Relaxed point defects in ZrSbIr (F-43m)

Each is one defect in a periodic cell, named by the atoms that it adds and removes. Nearby atoms may have rearranged, and its site needn't be the most stable one. Unless it was free, the lattice is the bulk crystal's, which may come from another functional.

Zr in place of one Sb atom (Ir16Sb15Zr17, charge -3, atomic moments summing to 1.4 μB), loosely relaxed in r2SCAN:
48
Lattice="-6.3297 6.3297 -6.3297 6.3297 6.3297 -6.3297 -6.3297 -6.3297 -6.3297" pbc="T T T"
Ir -4.753 4.743 -14.244
Sb -6.329 3.179 -12.663
Zr -3.166 3.164 -12.666
Sb -3.151 6.333 -12.664
Zr -6.355 0.023 -12.641
Ir -4.737 1.579 -11.084
Ir 1.548 1.556 -11.107
Ir -1.595 4.75 -11.085
Ir -7.881 4.773 -11.107
Ir -1.578 11.079 -11.078
Zr -9.495 0.032 -9.5
Sb -6.329 0 -9.485
Zr -3.166 -0.002 -9.499
Sb -0.004 0 -9.511
Zr -6.353 3.164 -9.5
Sb -3.166 3.166 -9.497
Zr 0.021 3.165 -9.499
Zr -3.165 6.33 -9.499
Sb -0.002 6.331 -9.486
Zr -0.001 9.494 -9.499
Ir -4.753 -1.58 -7.92
Ir -7.88 1.556 -7.89
Ir -1.594 1.58 -7.914
Ir -4.738 4.749 -7.914
Ir 1.549 4.774 -7.89
Ir -1.578 7.909 -7.92
Zr 0.023 0.023 -6.357
Zr 3.164 3.164 -6.367
Sb -6.333 -3.177 -6.334
Zr -3.166 -3.165 -6.302
Zr -6.306 -0.024 -6.312
Sb -3.151 0 -6.331
Sb -6.328 3.153 -6.332
Zr -3.165 3.165 -6.333
Sb -0.002 3.179 -6.333
Sb -3.181 6.332 -6.332
Sb 3.149 6.329 -6.335
Ir -4.753 1.586 -4.755
Ir -1.578 4.743 -4.755
Ir 1.576 1.579 -4.748
Zr -3.166 -3.165 -3.169
Zr -3.166 -0.032 -3.17
Sb 0.001 0.002 -3.181
Sb -3.166 3.165 -3.167
Zr -0.001 3.165 -3.17
Sb 3.164 3.166 -3.168
Ir -1.578 1.585 -1.584
Zr -0.026 -0.024 -0.028

Zr in place of one Sb atom (Ir16Sb15Zr17, charge -2, atomic moments summing to 0.7 μB), relaxed in r2SCAN:
48
Lattice="-6.3297 6.3297 -6.3297 6.3297 6.3297 -6.3297 -6.3297 -6.3297 -6.3297" pbc="T T T"
Ir -4.753 4.744 -14.24
Sb -9.508 0.009 -12.655
Zr -6.352 0.011 -12.653
Sb -6.33 3.171 -12.664
Zr -3.166 3.165 -12.669
Zr -6.309 6.341 -12.676
Sb -3.153 6.339 -12.67
Ir -1.579 -1.577 -11.079
Ir -4.733 1.569 -11.094
Ir 1.567 1.605 -11.06
Ir -7.899 4.725 -11.059
Ir -1.598 4.76 -11.094
Zr -9.496 0.014 -9.499
Sb -6.33 0 -9.493
Zr -3.166 -0.006 -9.499
Sb -0.002 -0.001 -9.504
Zr -6.295 3.165 -9.499
Sb -3.166 3.166 -9.497
Zr -0.036 3.164 -9.5
Zr -3.166 6.334 -9.499
Sb -0.001 6.332 -9.493
Zr -0.001 9.494 -9.499
Ir -7.908 -4.745 -7.91
Ir -4.753 -1.576 -7.92
Ir -7.9 1.605 -7.939
Ir -1.598 1.57 -7.904
Ir 1.568 4.724 -7.939
Ir -4.733 4.759 -7.904
Ir -1.578 7.905 -7.92
Sb -6.332 -3.169 -6.335
Zr -3.166 -3.165 -6.321
Zr -6.309 -0.012 -6.323
Sb -3.152 -0.007 -6.325
Sb -6.33 3.16 -6.331
Zr -3.165 3.165 -6.329
Sb -0.001 3.172 -6.331
Zr 3.164 3.164 -6.348
Sb 3.151 6.323 -6.341
Zr 6.306 6.317 -6.347
Ir -4.753 1.585 -4.758
Ir -1.579 4.744 -4.758
Ir 1.577 1.576 -4.749
Zr -3.166 -3.165 -3.17
Zr -3.166 -0.014 -3.17
Sb 0 0.003 -3.175
Sb -3.166 3.165 -3.167
Zr -0.001 3.165 -3.17
Sb 3.164 3.166 -3.168

Zr in place of one Sb atom (Ir16Sb15Zr17, charge -4, atomic moments summing to 0.7 μB), loosely relaxed in r2SCAN:
48
Lattice="-6.3297 6.3297 -6.3297 6.3297 6.3297 -6.3297 -6.3297 -6.3297 -6.3297" pbc="T T T"
Ir -4.75 4.745 -14.245
Sb -9.516 0.006 -12.657
Sb -6.329 3.181 -12.665
Zr -3.167 3.165 -12.671
Sb -3.145 6.336 -12.668
Zr -6.298 6.351 -12.686
Zr -6.362 0.021 -12.643
Ir 1.515 1.548 -11.117
Ir -4.733 1.577 -11.086
Ir -7.847 4.783 -11.116
Ir -1.599 4.752 -11.087
Sb -6.329 -0.001 -9.483
Zr -3.166 -0.007 -9.499
Sb -0.004 -0.002 -9.513
Zr -9.495 0.069 -9.5
Zr -6.346 3.164 -9.5
Sb -3.166 3.166 -9.497
Zr 0.014 3.165 -9.499
Zr -3.165 6.335 -9.499
Sb -0.002 6.333 -9.483
Zr -0.001 9.494 -9.499
Ir -4.75 -1.581 -7.919
Ir -7.847 1.548 -7.881
Ir -1.598 1.577 -7.912
Ir -4.734 4.751 -7.912
Ir 1.515 4.783 -7.881
Ir -1.582 7.909 -7.919
Zr 3.163 3.164 -6.402
Zr 6.296 6.307 -6.356
Sb -6.333 -3.179 -6.337
Zr -3.165 -3.165 -6.266
Zr -6.299 -0.022 -6.313
Sb -3.145 -0.005 -6.327
Sb -6.329 3.15 -6.329
Zr -3.165 3.165 -6.328
Sb -0.002 3.181 -6.33
Sb 3.143 6.325 -6.339
Ir -4.75 1.583 -4.754
Ir 1.58 1.58 -4.75
Ir -1.582 4.745 -4.754
Ir 4.748 4.749 -4.751
Zr -3.166 -3.164 -3.169
Zr -3.166 -0.068 -3.17
Sb 0.001 0.005 -3.184
Sb -3.166 3.165 -3.168
Zr -0.001 3.165 -3.17
Sb 3.164 3.166 -3.168
Ir -1.581 1.583 -1.585

Ir in place of one Zr atom (Ir17Sb16Zr15, charge -1), loosely relaxed in r2SCAN:
48
Lattice="-6.3297 6.3297 -6.3297 6.3297 6.3297 -6.3297 -6.3297 -6.3297 -6.3297" pbc="T T T"
Sb -6.352 6.3 -15.854
Ir -4.738 4.719 -14.238
Zr -9.496 3.158 -12.675
Sb -6.329 3.16 -12.669
Sb -3.171 6.32 -12.665
Zr -3.158 3.146 -12.649
Ir 0.072 0.086 -12.488
Ir -4.74 1.586 -11.071
Ir -10.956 1.652 -11.081
Ir -7.907 4.748 -11.079
Ir -1.598 4.736 -11.068
Ir 1.585 7.926 -11.071
Zr -9.513 0.002 -9.517
Sb -6.331 -0.005 -9.501
Zr -3.151 -0.009 -9.521
Zr 0.022 3.141 -9.523
Sb -9.486 3.165 -9.506
Zr -6.354 3.174 -9.491
Sb -3.187 3.192 -9.463
Sb -6.332 6.319 -9.484
Zr -3.181 6.34 -9.484
Sb -0.005 6.323 -9.507
Zr -0.013 9.506 -9.518
Sb 3.184 9.464 -9.464
Ir -4.74 -1.583 -7.938
Ir -7.914 1.576 -7.924
Ir -1.601 1.597 -7.912
Ir 1.566 4.742 -7.925
Ir -4.813 4.796 -7.868
Ir 4.756 7.806 -7.889
Ir -1.577 7.91 -7.933
Sb -6.35 -3.2 -6.365
Sb -6.326 3.177 -6.354
Zr 3.158 3.162 -6.361
Sb -3.185 6.31 -6.358
Zr -6.333 -0.012 -6.339
Sb -3.167 0.004 -6.34
Zr -0.004 -0.004 -6.34
Zr -3.172 3.175 -6.313
Sb -0.007 3.159 -6.339
Zr -0.008 6.325 -6.334
Sb 3.168 6.323 -6.35
Ir 4.704 4.716 -4.868
Ir 1.576 1.579 -4.737
Ir -1.583 4.732 -4.743
Zr -3.161 -0.029 -3.16
Zr 0.004 3.143 -3.154
Sb 3.177 3.181 -3.2

Ir in place of one Zr atom (Ir17Sb16Zr15, charge -2, atomic moments summing to 2.6 μB), relaxed in r2SCAN:
48
Lattice="-6.3297 6.3297 -6.3297 6.3297 6.3297 -6.3297 -6.3297 -6.3297 -6.3297" pbc="T T T"
Sb -6.313 6.339 -15.948
Zr -6.351 3.17 -15.813
Ir -4.759 4.748 -14.249
Ir -1.575 7.896 -14.231
Zr -9.494 3.158 -12.65
Sb -6.333 3.162 -12.659
Zr -3.159 3.169 -12.683
Zr -6.327 6.329 -12.701
Sb -3.165 6.327 -12.66
Zr -3.158 9.497 -12.663
Sb -9.622 0.01 -12.645
Sb -3.207 -0.01 -12.631
Ir -4.758 1.582 -11.075
Ir -1.577 4.737 -11.096
Ir -4.744 7.911 -11.083
Ir -10.969 1.687 -10.974
Ir -1.652 11.004 -11.004
Zr -6.354 -3.159 -9.489
Sb -9.518 -3.139 -9.519
Zr -9.495 0.011 -9.498
Sb -6.334 -0.002 -9.494
Zr -3.156 -0.027 -9.481
Sb -3.144 3.138 -9.519
Zr -6.342 3.168 -9.489
Zr 0.009 3.158 -9.497
Sb 3.191 3.194 -9.466
Sb -6.305 6.321 -9.532
Zr -3.149 6.303 -9.486
Sb 0 6.328 -9.5
Sb -3.188 9.467 -9.473
Ir -7.965 -4.678 -7.965
Ir -4.68 4.675 -7.984
Ir -4.764 -1.594 -7.908
Ir -1.578 1.566 -7.92
Ir 1.56 4.758 -7.904
Ir -1.587 7.894 -7.909
Ir 5.671 5.781 -6.977
Zr -3.155 3.172 -6.354
Sb -6.31 -3.274 -6.312
Zr -6.329 -0.031 -6.332
Sb -3.167 -0.001 -6.331
Sb -6.323 3.158 -6.323
Sb -0.001 3.161 -6.331
Zr -0.041 6.324 -6.334
Ir -1.575 -1.569 -4.768
Ir -1.588 4.748 -4.762
Ir -4.742 1.575 -4.745
Zr -3.158 -0.006 -3.159

Ir in place of one Zr atom (Ir17Sb16Zr15, charge -4, atomic moments summing to 0.8 μB), relaxed in r2SCAN:
48
Lattice="-6.3297 6.3297 -6.3297 6.3297 6.3297 -6.3297 -6.3297 -6.3297 -6.3297" pbc="T T T"
Ir -8.001 4.647 -17.278
Sb -9.525 3.132 -15.789
Ir -4.76 4.766 -14.253
Ir -1.568 7.885 -14.224
Sb -9.63 0.011 -12.653
Sb -6.324 3.168 -12.665
Zr -3.152 3.171 -12.687
Sb -3.16 6.331 -12.656
Zr -3.131 9.519 -12.673
Sb -3.192 -0.019 -12.593
Zr -9.49 3.162 -12.646
Ir -7.918 -1.566 -11.091
Ir -4.767 1.599 -11.06
Ir -1.566 4.743 -11.089
Ir -7.898 4.756 -11.118
Ir -4.736 7.921 -11.09
Ir -10.959 1.691 -10.966
Sb 0.007 0.013 -9.635
Zr -6.354 -3.16 -9.481
Sb -9.525 -3.132 -9.525
Zr -9.494 0.018 -9.497
Sb -6.328 0.002 -9.489
Zr -3.16 -0.019 -9.475
Sb -3.131 3.136 -9.526
Zr -6.352 3.191 -9.465
Zr 0.014 3.159 -9.496
Sb 3.197 3.202 -9.459
Sb -6.269 6.308 -9.508
Zr -3.146 6.309 -9.488
Sb 0.016 6.332 -9.493
Zr -0.008 9.497 -9.499
Ir -7.992 -4.587 -7.994
Ir -4.625 4.648 -7.998
Ir -4.758 -1.587 -7.897
Ir -1.571 1.566 -7.919
Ir 1.539 4.749 -7.902
Ir -1.584 7.892 -7.903
Ir 5.436 5.556 -7.205
Zr 0.006 0.006 -6.366
Sb -6.307 -3.283 -6.309
Zr -6.317 -0.017 -6.319
Sb -3.161 0.004 -6.317
Sb -6.322 3.216 -6.325
Zr -3.166 3.168 -6.343
Sb -0.005 3.166 -6.322
Zr -0.034 6.33 -6.329
Ir -4.737 1.573 -4.738
Zr -3.097 -0.022 -3.104

Ir in place of one Sb atom (Ir17Sb15Zr16, charge -2, atomic moments summing to 1.6 μB), relaxed in r2SCAN:
48
Lattice="-6.3297 6.3297 -6.3297 6.3297 6.3297 -6.3297 -6.3297 -6.3297 -6.3297" pbc="T T T"
Zr -3.178 6.451 -15.814
Ir -4.737 4.757 -14.254
Ir -7.92 1.591 -14.232
Zr -3.173 9.483 -12.784
Sb -6.323 3.178 -12.671
Zr -3.166 3.163 -12.666
Zr -6.307 6.348 -12.683
Sb -3.147 6.327 -12.657
Zr -6.343 0.016 -12.648
Ir -7.921 -1.568 -11.072
Ir 1.515 1.541 -11.124
Ir -4.749 1.584 -11.08
Ir -1.581 4.737 -11.072
Ir -7.854 4.785 -11.119
Ir -1.592 11.065 -11.097
Sb -6.323 -0.008 -9.486
Zr -3.166 -0.003 -9.501
Sb -0.014 -0.011 -9.506
Ir -9.464 3.157 -9.507
Zr -6.417 3.168 -9.495
Sb -3.171 3.166 -9.497
Zr 0.074 3.164 -9.5
Zr -3.166 6.331 -9.498
Sb -0.013 6.342 -9.494
Zr -0.001 9.494 -9.498
Ir -4.737 -1.59 -7.907
Ir -7.854 1.545 -7.878
Ir -1.581 1.592 -7.927
Ir -4.748 4.746 -7.918
Ir 1.512 4.793 -7.872
Zr -6.346 6.311 -6.353
Sb -6.344 -3.172 -6.345
Zr -6.307 -0.02 -6.316
Sb -3.147 0.007 -6.337
Sb -6.322 3.152 -6.322
Zr -3.166 3.166 -6.333
Sb -0.013 3.17 -6.322
Sb -3.176 6.331 -6.333
Sb 3.155 6.331 -6.333
Zr -3.177 -3.15 -6.213
Ir 1.592 1.591 -4.764
Ir -4.737 1.57 -4.743
Zr -3.173 -0.119 -3.181
Sb 0.008 0.011 -3.182
Sb -3.164 3.166 -3.168
Zr -0.001 3.165 -3.17
Sb 3.165 3.165 -3.168
Ir -1.592 1.567 -1.598

Ir in place of one Sb atom (Ir17Sb15Zr16, charge -5, atomic moments summing to 0.8 μB), relaxed in r2SCAN:
48
Lattice="-6.3297 6.3297 -6.3297 6.3297 6.3297 -6.3297 -6.3297 -6.3297 -6.3297" pbc="T T T"
Zr -3.192 6.551 -15.809
Ir -4.735 4.76 -14.257
Ir -7.928 1.597 -14.23
Sb -3.197 0.005 -12.658
Sb -6.323 3.191 -12.673
Zr -3.164 3.165 -12.665
Sb -3.128 6.327 -12.657
Zr -6.274 6.376 -12.713
Sb 0.007 9.469 -12.65
Zr -6.385 0.051 -12.611
Ir -7.794 4.834 -11.179
Ir -7.931 -1.561 -11.064
Ir -4.75 1.592 -11.071
Ir -1.571 4.733 -11.066
Ir -4.736 7.921 -11.094
Sb -6.327 -0.005 -9.47
Zr -3.164 0.001 -9.499
Sb -0.013 -0.009 -9.529
Ir -9.461 3.162 -9.504
Zr -6.482 3.168 -9.496
Sb -3.156 3.166 -9.497
Zr 0.209 3.165 -9.498
Zr 3.14 6.102 -9.513
Zr -3.164 6.329 -9.5
Sb -0.012 6.341 -9.468
Zr -0.003 9.494 -9.499
Ir -4.737 -1.591 -7.908
Ir -1.571 1.597 -7.931
Ir -4.748 4.738 -7.926
Ir -7.793 1.494 -7.82
Ir 1.461 4.853 -7.802
Zr 3.141 3.15 -6.546
Sb -6.346 -3.192 -6.348
Zr -6.273 -0.047 -6.286
Sb -3.128 0.006 -6.337
Zr -3.164 3.164 -6.333
Sb -0.016 3.193 -6.318
Sb -3.196 6.328 -6.336
Zr -3.19 -3.146 -6.131
Ir -4.866 -4.851 -4.865
Ir 4.73 4.732 -4.771
Ir -4.735 1.566 -4.74
Sb 0.004 0.009 -3.198
Sb -3.168 3.164 -3.168
Zr -0.007 3.165 -3.17
Sb 3.161 3.166 -3.169
Ir -1.601 1.559 -1.604
Zr -0.055 -0.052 -0.058

Sb in place of one Ir atom (Ir15Sb17Zr16, charge +4), loosely relaxed in r2SCAN:
48
Lattice="-6.3297 6.3297 -6.3297 6.3297 6.3297 -6.3297 -6.3297 -6.3297 -6.3297" pbc="T T T"
Sb -3.182 3.151 -15.801
Zr -3.236 6.285 -15.784
Sb -6.428 6.218 -15.717
Ir -1.629 7.895 -14.257
Ir -1.571 1.564 -14.203
Ir -4.724 4.693 -14.195
Zr -0.015 6.372 -12.658
Zr -0.042 -0.043 -12.604
Sb -6.279 3.134 -12.633
Zr -3.198 3.124 -12.623
Zr -6.342 6.315 -12.632
Sb -3.18 6.302 -12.649
Zr -3.203 9.452 -12.632
Sb -0.023 9.483 -12.647
Ir -7.959 -1.573 -11.065
Ir -4.746 1.557 -11.059
Ir -1.569 4.701 -11.064
Ir -4.77 7.886 -11.079
Ir 1.559 7.907 -11.059
Ir -1.625 11.026 -11.101
Ir -7.881 4.773 -11.044
Sb -3.191 9.466 -9.551
Sb -6.371 0.009 -9.506
Zr -3.192 -0.018 -9.484
Sb -3.173 3.148 -9.472
Zr -0.039 3.099 -9.457
Zr -6.281 3.156 -9.484
Sb -6.317 6.34 -9.455
Zr -3.171 6.312 -9.538
Sb 0.011 6.286 -9.508
Zr 3.157 6.367 -9.485
Zr -0.014 9.46 -9.488
Sb -9.322 3.33 -9.345
Ir -4.782 -1.557 -7.945
Ir -1.626 1.597 -7.867
Ir 1.566 4.696 -7.927
Ir -4.764 4.756 -7.868
Ir -1.555 7.874 -7.943
Zr -2.896 -2.892 -6.606
Sb -6.49 -2.991 -6.509
Sb -2.998 6.179 -6.493
Sb -3.19 0.052 -6.306
Zr -3.201 3.132 -6.293
Sb -0.024 3.149 -6.321
Zr 0.046 6.313 -6.327
Sb 3.156 6.303 -6.318
Sb -4.496 -4.466 -5.019
Zr -0.016 3.158 -3.214

Sb in place of one Ir atom (Ir15Sb17Zr16, charge -2), relaxed in r2SCAN:
48
Lattice="-6.3297 6.3297 -6.3297 6.3297 6.3297 -6.3297 -6.3297 -6.3297 -6.3297" pbc="T T T"
Zr -3.31 6.504 -15.949
Zr -6.327 3.156 -15.791
Sb -3.174 3.244 -15.818
Sb -6.443 6.206 -15.592
Ir -4.739 4.716 -14.168
Ir -1.548 7.941 -14.203
Sb -3.166 6.352 -12.683
Zr -0.001 6.39 -12.655
Zr -6.288 0.007 -12.648
Sb -3.226 0.04 -12.618
Sb -6.36 3.169 -12.63
Zr -3.18 3.19 -12.644
Sb 0.03 9.439 -12.62
Sb 1.122 1.258 -11.475
Ir -1.612 4.818 -11.054
Ir 1.602 7.928 -11.052
Ir -4.741 1.612 -11.042
Ir -1.631 11.027 -11.042
Zr 0.148 3.064 -9.589
Zr -6.326 -3.136 -9.508
Sb -6.365 0.025 -9.486
Zr -3.17 0.013 -9.465
Zr -6.313 3.18 -9.476
Sb -3.097 3.172 -9.484
Zr -3.141 6.344 -9.493
Sb 0.017 6.311 -9.482
Zr 3.165 6.351 -9.483
Sb -3.172 -3.161 -9.418
Sb 3.225 3.238 -9.423
Ir 4.693 7.94 -7.965
Ir -4.734 -1.512 -7.938
Ir -4.713 4.714 -7.942
Ir 1.601 4.791 -7.864
Ir -1.529 7.928 -7.927
Ir -1.609 1.601 -7.84
Zr -6.649 6.001 -6.648
Sb -6.481 -2.905 -6.481
Sb -2.957 6.242 -6.406
Sb -3.165 -0.021 -6.304
Zr 0 0.002 -6.273
Zr -3.139 3.161 -6.313
Sb 0.019 3.174 -6.346
Zr 3.166 3.175 -6.305
Zr -3.283 -3.268 -6.172
Ir -1.545 -1.544 -4.718
Ir 1.603 1.604 -4.729
Ir -1.528 4.726 -4.73
Sb 0.03 0.037 -3.217

Sb in place of one Ir atom (Ir15Sb17Zr16, charge -4), loosely relaxed in r2SCAN:
48
Lattice="-6.3297 6.3297 -6.3297 6.3297 6.3297 -6.3297 -6.3297 -6.3297 -6.3297" pbc="T T T"
Sb -9.494 3.157 -15.756
Sb -6.434 6.112 -15.601
Ir -4.743 4.67 -14.164
Zr -3.165 3.165 -12.659
Sb -3.165 6.34 -12.729
Zr -3.138 9.498 -12.654
Zr -6.338 0.017 -12.637
Sb -3.127 0.031 -12.625
Sb -6.357 3.148 -12.64
Zr -6.314 6.31 -12.611
Zr -9.588 2.931 -12.433
Ir -4.723 1.577 -11.071
Sb 0.917 1.629 -11.139
Ir -7.854 4.787 -11.072
Ir -1.602 4.821 -11.074
Ir -4.715 7.909 -11.075
Ir -1.599 11.003 -11.074
Zr -9.655 0.257 -9.76
Sb -9.494 -3.094 -9.502
Sb -6.369 0.013 -9.504
Zr -3.151 -0.008 -9.486
Zr -6.34 3.143 -9.511
Sb -3.123 3.133 -9.523
Sb -6.302 6.328 -9.52
Zr -3.138 6.324 -9.498
Sb 0.029 6.354 -9.491
Zr 0.017 9.447 -9.476
Sb 3.184 3.217 -9.436
Zr -0.036 3.319 -9.321
Ir -4.739 -1.518 -7.976
Ir -4.735 4.641 -8.014
Ir -1.522 7.91 -7.954
Ir -7.854 1.59 -7.868
Ir -1.599 1.578 -7.837
Ir 1.597 4.849 -7.807
Sb -6.492 -2.905 -6.584
Zr -6.376 6.146 -6.495
Sb -3.142 6.267 -6.387
Sb -3.165 -0.066 -6.318
Zr -6.315 0.055 -6.34
Sb -6.301 3.134 -6.328
Zr -3.136 3.156 -6.333
Sb 0.031 3.165 -6.301
Ir -1.522 4.701 -4.752
Ir -4.715 1.582 -4.747
Zr -3.139 0.001 -3.159
Zr 0.015 3.175 -3.219
Ir -1.602 1.578 -1.656

Sb in place of one Ir atom (Ir15Sb17Zr16, charge -6), loosely relaxed in r2SCAN:
48
Lattice="-6.3297 6.3297 -6.3297 6.3297 6.3297 -6.3297 -6.3297 -6.3297 -6.3297" pbc="T T T"
Zr -3.44 6.471 -15.971
Sb -9.489 3.16 -15.774
Sb -6.423 6.064 -15.558
Ir -1.538 7.932 -14.193
Ir -4.736 4.589 -14.083
Sb -3.162 6.331 -12.71
Zr -3.139 9.502 -12.664
Zr -6.346 0.012 -12.644
Sb -3.108 0.032 -12.621
Sb -6.398 3.124 -12.618
Zr -3.13 3.145 -12.639
Zr -6.323 6.282 -12.6
Ir -4.734 1.58 -11.075
Sb 1.046 1.618 -11.114
Ir -7.867 4.791 -11.061
Ir -1.59 4.814 -11.059
Ir -4.723 7.907 -11.075
Ir -1.586 10.999 -11.087
Sb -9.49 -3.111 -9.494
Sb -6.403 0.038 -9.531
Zr -3.119 0.016 -9.51
Zr -6.347 3.15 -9.507
Sb -3.106 3.129 -9.526
Sb 3.168 3.174 -9.483
Sb -6.301 6.332 -9.511
Zr -3.139 6.318 -9.489
Sb 0.032 6.345 -9.498
Zr 0.008 9.434 -9.45
Zr 0.005 3.305 -9.34
Ir -4.72 -1.422 -8.071
Ir -4.724 4.635 -8.023
Ir -1.533 7.894 -7.958
Ir -1.585 1.589 -7.837
Ir 1.609 4.857 -7.801
Sb -6.463 -2.863 -6.63
Zr -6.327 6.172 -6.47
Zr -6.327 0.06 -6.377
Sb -3.16 -0.045 -6.323
Sb -6.297 3.142 -6.325
Zr -3.138 3.168 -6.338
Sb 0.034 3.16 -6.309
Sb -3.159 6.314 -6.344
Zr -3.388 -3.28 -6.219
Ir -1.533 4.695 -4.767
Ir -4.723 1.581 -4.746
Zr -3.14 -0.008 -3.154
Zr 0.004 3.208 -3.225
Ir -1.59 1.561 -1.65

Sb in place of one Ir atom (Ir15Sb17Zr16, charge -1, atomic moments summing to 0.6 μB), loosely relaxed in r2SCAN:
48
Lattice="-6.3297 6.3297 -6.3297 6.3297 6.3297 -6.3297 -6.3297 -6.3297 -6.3297" pbc="T T T"
Zr -3.249 6.41 -15.887
Sb -9.489 3.14 -15.781
Zr -6.321 3.142 -15.779
Sb -3.175 3.185 -15.818
Sb -3.107 9.49 -15.76
Sb -6.283 6.265 -15.736
Ir -7.871 1.57 -14.22
Ir -4.736 4.705 -14.179
Ir -1.552 7.896 -14.198
Sb -0.466 3.644 -13.12
Zr -0.167 12.42 -12.814
Sb -9.416 -0.05 -12.589
Sb -3.187 -0.002 -12.623
Sb -6.333 3.142 -12.616
Zr -3.248 3.148 -12.633
Zr -9.451 3.163 -12.634
Zr -6.313 6.306 -12.627
Sb -3.164 6.328 -12.644
Zr 0.014 6.406 -12.63
Sb 0.029 9.447 -12.62
Zr -3.145 9.482 -12.629
Sb 0.952 1.923 -11.693
Ir -7.857 4.755 -11.052
Ir -4.725 7.901 -11.055
Ir 1.601 7.904 -11.053
Ir -4.742 1.568 -11.04
Ir -1.627 4.8 -10.98
Ir -1.595 11.016 -11.04
Sb -6.332 -0.001 -9.481
Zr -3.12 -0.013 -9.466
Sb -3.131 3.142 -9.474
Zr -6.308 3.157 -9.458
Sb -6.305 6.329 -9.504
Sb 0.021 6.31 -9.469
Zr 3.165 6.291 -9.483
Zr 0.029 3.146 -9.436
Zr -3.147 6.316 -9.436
Ir 4.661 7.83 -7.99
Ir -4.663 -1.533 -7.943
Ir -1.574 1.573 -7.859
Ir -4.72 4.698 -7.908
Ir 1.594 4.754 -7.851
Sb -3.148 -0.017 -6.299
Zr -3.132 3.145 -6.312
Sb 0.029 3.147 -6.316
Zr 0.022 6.306 -6.307
Ir -1.541 4.706 -4.725
Zr 0.007 3.148 -3.237

Sb in place of one Ir atom (Ir15Sb17Zr16, charge -3, atomic moments summing to 2 μB), loosely relaxed in r2SCAN:
48
Lattice="-6.3297 6.3297 -6.3297 6.3297 6.3297 -6.3297 -6.3297 -6.3297 -6.3297" pbc="T T T"
Zr -3.319 6.467 -15.965
Sb -9.489 3.158 -15.777
Sb -6.435 6.11 -15.602
Ir -4.734 4.647 -14.141
Zr -3.17 3.159 -12.653
Sb -3.163 6.334 -12.707
Zr -3.142 9.495 -12.656
Sb -3.157 0.019 -12.634
Zr -9.593 3.058 -12.555
Sb -6.369 3.139 -12.631
Zr -6.322 6.302 -12.615
Ir -4.742 1.577 -11.072
Sb 1.045 1.635 -11.144
Ir -7.861 4.784 -11.072
Ir -4.722 7.909 -11.075
Ir -1.603 11.015 -11.092
Ir -1.613 4.809 -11.048
Sb -9.492 -3.112 -9.496
Sb -6.378 0.019 -9.511
Zr -3.155 -0.002 -9.493
Sb -3.154 3.141 -9.513
Zr -6.32 3.164 -9.488
Sb -6.301 6.338 -9.514
Zr -3.146 6.327 -9.491
Sb 0.031 6.347 -9.502
Zr 0.009 9.45 -9.468
Sb -9.416 3.204 -9.445
Zr -0.086 3.295 -9.356
Ir -4.72 -1.492 -8.002
Ir -4.731 4.684 -7.971
Ir -1.528 7.906 -7.951
Ir -7.86 1.588 -7.867
Ir -1.603 1.595 -7.852
Ir 1.601 4.807 -7.849
Sb -6.506 -2.898 -6.592
Zr -6.426 6.181 -6.469
Zr -6.325 0.049 -6.351
Sb -3.077 6.278 -6.369
Sb -3.161 -0.043 -6.321
Sb -6.298 3.143 -6.316
Zr -3.141 3.16 -6.331
Sb 0.034 3.152 -6.31
Zr 0.012 6.322 -6.33
Ir -1.526 4.697 -4.754
Ir -4.722 1.581 -4.746
Zr -3.146 -0.004 -3.162
Zr 0.007 3.184 -3.214
Ir -1.612 1.553 -1.644

Sb in place of one Ir atom (Ir15Sb17Zr16, charge -5, atomic moments summing to 0.7 μB), loosely relaxed in r2SCAN:
48
Lattice="-6.3297 6.3297 -6.3297 6.3297 6.3297 -6.3297 -6.3297 -6.3297 -6.3297" pbc="T T T"
Zr -3.387 6.52 -16.019
Sb -9.491 3.157 -15.768
Sb -6.424 6.102 -15.593
Ir -4.745 4.63 -14.124
Sb -3.164 6.336 -12.72
Zr -3.139 9.499 -12.66
Zr -6.34 0.011 -12.642
Sb -3.118 0.031 -12.623
Sb -6.379 3.135 -12.628
Zr -3.154 3.155 -12.649
Zr -6.318 6.297 -12.608
Zr -9.64 3.009 -12.508
Ir -4.733 1.577 -11.073
Sb 1 1.64 -11.14
Ir -7.858 4.792 -11.065
Ir -1.601 4.818 -11.066
Ir -4.721 7.907 -11.075
Ir -1.595 11 -11.08
Sb -9.493 -3.102 -9.498
Sb -6.39 0.024 -9.516
Zr -3.139 0.002 -9.497
Zr -6.341 3.148 -9.505
Sb -3.116 3.13 -9.524
Sb 3.182 3.194 -9.46
Sb -6.301 6.331 -9.512
Zr -3.14 6.32 -9.491
Sb 0.031 6.346 -9.496
Zr 0.013 9.442 -9.464
Zr -0.016 3.307 -9.329
Ir -4.732 -1.474 -8.02
Ir -4.727 4.639 -8.016
Ir -1.525 7.9 -7.959
Ir -7.858 1.597 -7.862
Ir -1.596 1.582 -7.836
Ir 1.605 4.85 -7.806
Sb -6.487 -2.887 -6.604
Zr -6.35 6.158 -6.477
Zr -6.322 0.056 -6.357
Sb -3.145 6.292 -6.36
Sb -3.163 -0.053 -6.319
Sb -6.299 3.139 -6.325
Zr -3.138 3.163 -6.335
Sb 0.033 3.16 -6.305
Ir -1.524 4.693 -4.762
Ir -4.722 1.581 -4.746
Zr -3.141 -0.005 -3.155
Zr 0.01 3.189 -3.221
Ir -1.599 1.569 -1.653
